Relaxed structures from a DFT study of a free-standing (0001) film of 8 cation layers cut from α (corundum, R-3c) Al2O3; indexed on a 4.8 × 4.8 × 13.0 Å cell, with 3 H2O taken up on each face per 20 Å² cell

They can include metastable forms, forms that only their symmetry keeps from distorting, and reference structures, such as a clean host or a free molecule. Many lattices were held, and may come from another functional. Learned potentials proposed many of the starting structures, and made any amorphous part.

A film (16 Al, 12 H and 30 O atoms), relaxed in r2SCAN+rVV10:
58
Lattice="4.7496 0 0 2.3748 4.1133 0 0 0 35.1" pbc="T T F"
H 3.545 0.129 6.981
H 1.674 0.851 7.534
H 3.968 3.013 7.589
O 0.742 1.13 7.665
H 5.582 2.1 7.831
O 5.541 3.895 7.795
O 3.125 2.684 7.953
H 3.419 2.055 8.734
Al 6.977 4.019 9.085
H 2.174 0.171 9.212
O 1.592 0.005 9.977
O 3.874 1.35 9.955
O 1.58 2.661 10.049
Al 4.768 2.666 10.914
Al 2.375 1.398 11.204
O 3.294 2.725 12.139
O 5.449 4.016 12.149
O 5.491 1.45 12.151
Al 7.108 4.102 12.979
Al 4.738 2.743 13.49
O 4.013 1.256 14.31
O 6.388 2.849 14.305
O 3.814 4.105 14.317
Al 2.365 1.366 15.147
Al 7.116 4.111 15.63
O 3.093 0.107 16.469
O 0.91 1.369 16.469
O 3.091 2.627 16.47
Al 4.74 2.739 17.312
Al 2.365 1.369 17.789
O 4.013 1.481 18.63
O 6.194 2.739 18.632
O 4.012 4.001 18.632
Al 7.113 4.111 19.471
Al 4.739 2.742 19.954
O 3.289 0.003 20.784
O 5.465 1.259 20.796
O 3.09 2.852 20.79
Al 2.366 1.365 21.611
Al 4.745 0.006 22.123
O 1.611 2.658 22.949
O 1.653 0.091 22.952
O 3.807 1.382 22.962
Al 4.726 2.71 23.897
Al 2.334 1.441 24.188
O 5.521 1.446 25.052
O 3.227 2.757 25.145
O 5.509 4.102 25.124
H 4.926 3.935 25.888
Al 0.123 0.088 26.016
H 3.682 2.051 26.367
O 3.976 1.422 27.148
O 1.559 0.211 27.306
H 1.518 2.006 27.27
O 6.358 2.976 27.436
H 3.132 1.092 27.511
H 5.427 3.255 27.567
H 3.555 3.977 28.119

A film (16 Al, 12 H and 30 O atoms), relaxed in r2SCAN+rVV10:
58
Lattice="4.7496 0 0 2.3748 4.1133 0 0 0 35.2" pbc="T T F"
H 3.15 3.139 7.022
H 3.062 0.787 7.578
O 5.383 1.234 7.737
H 4.678 1.917 7.661
O 3.025 2.652 7.843
H 1.44 1.78 7.899
O 5.552 4.044 8.023
H 4.847 4.068 8.815
Al 2.429 3.953 9.131
H 3.573 1.817 9.27
O 3.961 1.36 10.039
O 4.04 4.102 9.998
O 1.653 2.665 10.115
Al 4.817 2.764 10.979
Al 2.347 1.373 11.258
O 5.487 1.461 12.202
O 3.307 2.716 12.208
O 5.471 4.035 12.208
Al 2.376 4.096 13.037
Al 4.736 2.728 13.551
O 4.021 1.245 14.376
O 1.64 2.842 14.362
O 3.822 4.1 14.373
Al 2.369 1.36 15.206
Al 7.118 4.104 15.689
O 3.095 0.099 16.53
O 0.914 1.361 16.529
O 3.095 2.62 16.529
Al 4.743 2.731 17.371
Al 2.368 1.36 17.849
O 4.016 1.472 18.69
O 6.197 2.73 18.691
O 4.015 3.992 18.691
Al 7.116 4.102 19.531
Al 4.742 2.733 20.014
O 3.093 2.843 20.85
O 5.667 4.108 20.843
O 5.469 1.25 20.855
Al 2.369 1.355 21.671
Al 2.374 4.11 22.182
O 1.657 0.082 23.011
O 3.811 1.373 23.021
O 1.615 2.648 23.009
Al 4.73 2.7 23.957
Al 2.338 1.431 24.247
O 5.525 1.436 25.11
O 3.23 2.748 25.204
O 5.513 4.092 25.184
H 4.931 3.927 25.949
Al 0.128 0.079 26.075
H 3.686 2.042 26.424
O 3.98 1.414 27.206
H 1.523 1.996 27.333
O 1.564 0.203 27.364
O 6.364 2.967 27.499
H 3.138 1.084 27.57
H 5.432 3.246 27.628
H 3.56 3.967 28.178

A film (16 Al, 12 H and 30 O atoms), relaxed in r2SCAN+rVV10:
58
Lattice="4.7496 0 0 2.3748 4.1133 0 0 0 35.2" pbc="T T F"
H 3.157 3.15 7.008
H 3.068 0.799 7.564
H 4.684 1.929 7.647
O 5.388 1.245 7.723
O 3.031 2.664 7.828
H 1.446 1.791 7.886
O 5.558 4.055 8.009
H 4.853 4.079 8.8
Al 2.434 3.963 9.117
H 3.579 1.827 9.256
O 3.966 1.37 10.025
O 4.045 4.111 9.985
O 1.659 2.675 10.1
Al 4.823 2.773 10.965
Al 2.353 1.383 11.244
O 5.493 1.471 12.188
O 3.314 2.725 12.194
O 5.477 4.045 12.194
Al 2.382 4.105 13.023
Al 4.742 2.736 13.538
O 1.647 2.85 14.35
O 4.027 1.254 14.364
O 3.828 4.108 14.36
Al 2.375 1.367 15.194
Al 2.374 4.111 15.677
O 3.102 0.107 16.518
O 0.92 1.369 16.518
O 3.101 2.628 16.518
Al 4.749 2.739 17.361
Al 2.374 1.368 17.838
O 4.022 1.479 18.681
O 6.203 2.738 18.681
O 4.022 4 18.681
Al 2.374 4.109 19.522
Al 4.748 2.739 20.005
O 0.727 1.257 20.849
O 3.097 2.854 20.836
O 5.671 4.112 20.839
Al 2.382 1.371 21.661
Al 4.742 0.003 22.176
O 1.648 0.063 23.005
O 3.811 1.383 23.005
O 1.631 2.637 23.011
Al 4.772 2.725 23.956
Al 2.302 1.335 24.234
O 5.466 1.434 25.099
O 3.158 2.739 25.174
O 5.454 4.111 25.216
H 3.546 2.283 25.944
Al 4.691 0.147 26.083
H 2.272 0.032 26.399
O 1.567 0.056 27.191
H 5.68 2.32 27.315
O 4.095 1.448 27.372
O 1.737 2.866 27.478
H 2.442 2.182 27.553
H 4.057 3.313 27.636
H 3.969 0.961 28.192
